Relaxed point defects in Zr2GaN (P63/mmc)

Each is one defect in a periodic cell, named by the atoms that it adds and removes. Nearby atoms may have rearranged, and its site needn't be the most stable one. Unless it was free, the lattice is the bulk crystal's, which may come from another functional.

Br in place of one N atom (BrGa18N17Zr36), relaxed in r2SCAN:
72
Lattice="-9.7882 0 0 4.8941 -8.4768 0 0 0 13.9783" pbc="T T T"
N -3.254 -5.637 0
N 3.254 -5.637 0
N -4.894 -2.826 0.024
N -1.64 -2.84 0
N 1.64 -2.84 0
N -6.509 0 0
N -3.28 0 0
Br 0 0 0
Zr 0 -7.524 1.272
Zr -4.894 -4.707 1.271
Zr -1.622 -4.715 1.272
Zr 1.622 -4.715 1.272
Zr -6.523 -1.885 1.271
Zr -3.265 -1.885 1.271
Zr -3.086 -7.433 1.408
Zr 3.086 -7.433 1.408
Zr 0 -2.088 1.408
Ga -4.894 -6.559 3.518
Ga -1.518 -6.527 3.549
Ga 1.518 -6.527 3.549
Ga 0 -3.899 3.549
Ga -6.53 -3.77 3.501
Ga -3.258 -3.77 3.501
Ga -8.127 -0.959 3.518
Ga -1.661 -0.959 3.518
Ga -4.894 -0.937 3.501
Zr -3.263 -7.535 5.71
Zr 3.263 -7.535 5.71
Zr -4.894 -4.709 5.729
Zr -6.525 -1.884 5.729
Zr -3.263 -1.884 5.729
Zr 0 -1.883 5.71
Zr 0 -7.537 5.751
Zr -1.633 -4.708 5.751
Zr 1.633 -4.708 5.751
N -3.27 -5.664 6.989
N 0 -5.651 6.997
N 3.27 -5.664 6.989
N -4.894 -2.826 6.981
N -1.624 -2.813 6.989
N 1.624 -2.813 6.989
N -6.54 0 6.989
N -3.248 0 6.989
N 0 0 6.989
Zr -1.631 -6.593 8.25
Zr 1.631 -6.593 8.25
Zr -6.527 -3.768 8.228
Zr -3.261 -3.768 8.228
Zr 0 -3.768 8.25
Zr -4.894 -0.94 8.228
Zr -4.894 -6.593 8.269
Zr -8.157 -0.942 8.269
Zr -1.631 -0.942 8.269
Ga -4.894 -4.578 10.429
Ga -6.412 -1.949 10.429
Ga -3.376 -1.949 10.429
Ga -3.233 -7.518 10.46
Ga 0 -7.54 10.477
Ga 3.233 -7.518 10.46
Ga -1.636 -4.707 10.477
Ga 1.636 -4.707 10.477
Ga 0 -1.918 10.46
Zr -4.894 -6.389 12.57
Zr -7.98 -1.044 12.57
Zr -1.808 -1.044 12.57
Zr -1.629 -6.592 12.707
Zr 1.629 -6.592 12.707
Zr -6.516 -3.762 12.707
Zr -3.272 -3.762 12.707
Zr 0 -3.77 12.707
Zr -4.894 -0.953 12.707
N 0 -5.651 13.955
